Relaxed surfaces of ZnSi2C2 (R-3m)

Miller indices refer to the conventional cell with roughly a = 3.1 Å, c = 22.7 Å. A slab's termination, or an adsorbate's site, needn't be the most stable one. Unless it was free, the lattice is the bulk crystal's, which may come from another functional.

A (0001) slab (4 C, 4 Si and 2 Zn atoms), relaxed in r2SCAN:
10
Lattice="3.111 0 0 -1.5555 2.6942 0 0 0 26.4436" pbc="T T F"
C 1.556 0.898 7.3
Si 0 0 7.495
Zn 1.556 0.898 9.49
C 1.556 0.898 11.477
Si 0 1.796 12.021
Si 0 1.796 14.422
C 0 0 14.967
Zn 0 0 16.953
Si 1.556 0.898 18.948
C 0 0 19.143

A (0001) slab (16 C, 16 Si and 8 Zn atoms), relaxed in r2SCAN:
40
Lattice="6.2221 0 0 -3.111 5.3885 0 0 0 26.4436" pbc="T T F"
Si -3.105 5.379 7.11
C 1.55 0.882 7.232
C 4.684 0.882 7.229
C 3.118 3.597 7.232
C 0.006 3.584 7.28
Si 1.564 2.684 7.48
Si 4.67 2.684 7.47
Si 0.006 5.383 7.47
Zn 1.706 0.986 9.456
Zn 4.525 0.974 9.456
Zn 3.106 3.41 9.456
Zn 0.017 3.577 9.46
C 1.558 0.89 11.448
C 0.006 3.583 11.442
C 3.115 3.587 11.448
C 4.674 0.888 11.45
Si 0.005 1.787 11.988
Si 3.116 1.788 12.01
Si -1.552 4.483 11.97
Si 1.561 4.482 11.988
Si 0.003 1.789 14.398
Si 3.116 1.788 14.416
Si -1.552 4.483 14.376
Si 1.559 4.484 14.398
C 1.558 2.688 14.944
C 4.671 2.685 14.938
C 0.006 5.381 14.938
C 3.112 5.383 14.936
Zn 1.547 2.694 16.926
Zn -1.542 2.861 16.93
Zn -2.961 5.297 16.93
Zn -0.142 5.285 16.93
Si 1.557 0.889 18.916
Si 0 3.587 18.906
Si 3.116 3.587 18.916
C 1.558 2.687 19.106
C 3.125 0.001 19.154
C 6.213 0 19.157
C 4.668 2.674 19.154
Si 4.668 0.892 19.276
